Relaxed structures: Y2TeSe

One point defect at a time was put into Y2TeSe: Te-on-Se antisite; Y interstitial. The perfect cell has 32 atoms. Its lattice was held, and the atoms relaxed.

A neutral Te-on-Se antisite in Y2TeSe (P63/mmc), 32-atom cell, relaxed in r2SCAN:
{"group": "P-3m1", "cell": {"a": 8.298, "c": 14.208}, "sites": [["Se", "1b", 0, 0, 0.5], ["Se", "3e", 0, 0.5, 0], ["Se", "3f", 0, 0.5, 0.5], ["Te", "1a", 0, 0, 0], ["Te", "2d", "1/3", "2/3", 0.7423], ["Te", "6i", 0.1671, 0.3343, 0.2503], ["Y", "2d", "1/3", "2/3", 0.1082], ["Y", "2d", "1/3", "2/3", 0.3919], ["Y", "6i", 0.1644, 0.3289, 0.6071], ["Y", "6i", 0.1762, 0.3524, 0.8873]]}

A neutral Te-on-Se antisite in Y2TeSe (P63/mmc), 32-atom cell, relaxed in PBEsol:
{"group": "P-3m1", "cell": {"a": 8.158, "c": 14.115}, "sites": [["Se", "1b", 0, 0, 0.5], ["Se", "3e", 0, 0.5, 0], ["Se", "3f", 0, 0.5, 0.5], ["Te", "1a", 0, 0, 0], ["Te", "2d", "1/3", "2/3", 0.7428], ["Te", "6i", 0.167, 0.334, 0.2504], ["Y", "2d", "1/3", "2/3", 0.1088], ["Y", "2d", "1/3", "2/3", 0.3918], ["Y", "6i", 0.1649, 0.3299, 0.6073], ["Y", "6i", 0.1754, 0.3509, 0.8872]]}

A neutral Y interstitial in Y2TeSe (P63/mmc), 32-atom cell, relaxed in r2SCAN:
{"group": "P3m1", "cell": {"a": 8.298, "c": 14.208}, "sites": [["Se", "1b", "1/3", "2/3", 0.491], ["Se", "1b", "1/3", "2/3", 0.9956], ["Se", "3d", 0.3259, 0.1629, 0.0113], ["Se", "3d", 0.3402, 0.1701, 0.4974], ["Te", "1a", 0, 0, 0.251], ["Te", "1c", "2/3", "1/3", 0.7413], ["Te", "3d", 0.1478, 0.2955, 0.7441], ["Te", "3d", 0.5, 0, 0.252], ["Y", "1a", 0, 0, 0.5938], ["Y", "1a", 0, 0, 0.9018], ["Y", "1b", "1/3", "2/3", 0.7973], ["Y", "1c", "2/3", "1/3", 0.1114], ["Y", "1c", "2/3", "1/3", 0.3912], ["Y", "3d", 0.0106, 0.5053, 0.6064], ["Y", "3d", 0.1649, 0.3297, 0.3913], ["Y", "3d", 0.1691, 0.3382, 0.1136], ["Y", "3d", 0.522, 0.0439, 0.8989]]}

A neutral Y interstitial in Y2TeSe (P63/mmc), 32-atom cell, relaxed in PBEsol:
{"group": "P3m1", "cell": {"a": 8.158, "c": 14.115}, "sites": [["Se", "1b", "1/3", "2/3", 0.4936], ["Se", "1b", "1/3", "2/3", 0.994], ["Se", "3d", 0.3277, 0.1638, 0.0116], ["Se", "3d", 0.34, 0.17, 0.497], ["Te", "1a", 0, 0, 0.2506], ["Te", "1c", "2/3", "1/3", 0.7425], ["Te", "3d", 0.0007, 0.5003, 0.2525], ["Te", "3d", 0.1462, 0.2924, 0.7435], ["Y", "1a", 0, 0, 0.5929], ["Y", "1a", 0, 0, 0.9029], ["Y", "1b", "1/3", "2/3", 0.7955], ["Y", "1c", "2/3", "1/3", 0.1133], ["Y", "1c", "2/3", "1/3", 0.3907], ["Y", "3d", 0.0066, 0.5033, 0.6064], ["Y", "3d", 0.1652, 0.3304, 0.3912], ["Y", "3d", 0.1699, 0.3397, 0.1137], ["Y", "3d", 0.5207, 0.0414, 0.8986]]}
